Relaxed crystal structures

Rb3ScCl6 (Fm-3m), relaxed in r2SCAN:
{"group": "Fm-3m", "cell": {"a": 11.072}, "sites": [["Rb", "4a", 0, 0, 0], ["Rb", "8c", 0.25, 0.25, 0.25], ["Sc", "4b", 0.5, 0.5, 0.5], ["Cl", "24e", 0.276, 0, 0]]}

Rb3ScF6 (Fm-3m), relaxed in r2SCAN:
{"group": "Fm-3m", "cell": {"a": 9.254}, "sites": [["Rb", "4a", 0, 0, 0], ["Rb", "8c", 0.25, 0.25, 0.25], ["Sc", "4b", 0.5, 0.5, 0.5], ["F", "24e", 0.2828, 0, 0]]}

Na3YBr6 (P21/c), relaxed in r2SCAN:
{"group": "P2_1/c", "cell": {"a": 7.149, "b": 7.7, "c": 12.833, "beta": 123.06}, "sites": [["Na", "2a", 0, 0, 0], ["Na", "4e", 0.2057, 0.0913, 0.7417], ["Y", "2d", 0.5, 0, 0.5], ["Br", "4e", 0.112, 0.1799, 0.4308], ["Br", "4e", 0.2532, 0.6916, 0.4214], ["Br", "4e", 0.4067, 0.0596, 0.2597]]}

Na3ScBr6 (P-31c), relaxed in r2SCAN:
{"group": "P-31c", "cell": {"a": 7.266, "c": 13.106}, "sites": [["Na", "2a", 0, 0, 0.25], ["Na", "4f", "1/3", "2/3", 0.5352], ["Sc", "2c", "1/3", "2/3", 0.25], ["Br", "12i", 0.0445, 0.3643, 0.13]]}

Na3ScCl6 (P21/c), relaxed in r2SCAN:
{"group": "P2_1/c", "cell": {"a": 6.653, "b": 7.142, "c": 11.884, "beta": 123.66}, "sites": [["Na", "2a", 0, 0, 0], ["Na", "4e", 0.2127, 0.086, 0.7455], ["Sc", "2d", 0.5, 0, 0.5], ["Cl", "4e", 0.1306, 0.1774, 0.4354], ["Cl", "4e", 0.2601, 0.7036, 0.4255], ["Cl", "4e", 0.4037, 0.0531, 0.2665]]}

Na3YCl6 (P21/c), relaxed in r2SCAN:
{"group": "P2_1/c", "cell": {"a": 6.791, "b": 7.263, "c": 12.097, "beta": 122.98}, "sites": [["Na", "2a", 0, 0, 0], ["Na", "4e", 0.2086, 0.082, 0.7391], ["Y", "2d", 0.5, 0, 0.5], ["Cl", "4e", 0.1171, 0.1809, 0.4341], ["Cl", "4e", 0.2473, 0.6949, 0.4183], ["Cl", "4e", 0.4044, 0.0656, 0.2598]]}

Rb3YF6 (I4/mmm), relaxed in r2SCAN:
{"group": "I4/mmm", "cell": {"a": 6.993, "c": 9.604}, "sites": [["Rb", "2a", 0, 0, 0], ["Rb", "4d", 0, 0.5, 0.25], ["Y", "2b", 0, 0, 0.5], ["F", "4e", 0, 0, 0.2707], ["F", "8j", 0.1927, 0.5, 0]]}

K3YF6 (P21/c), relaxed in r2SCAN:
{"group": "P2_1/c", "cell": {"a": 6.291, "b": 6.57, "c": 10.805, "beta": 124.17}, "sites": [["K", "2a", 0, 0, 0], ["K", "4e", 0.2224, 0.0556, 0.7426], ["Y", "2d", 0.5, 0, 0.5], ["F", "4e", 0.1706, 0.1786, 0.4496], ["F", "4e", 0.2507, 0.7328, 0.4225], ["F", "4e", 0.3965, 0.0643, 0.2751]]}
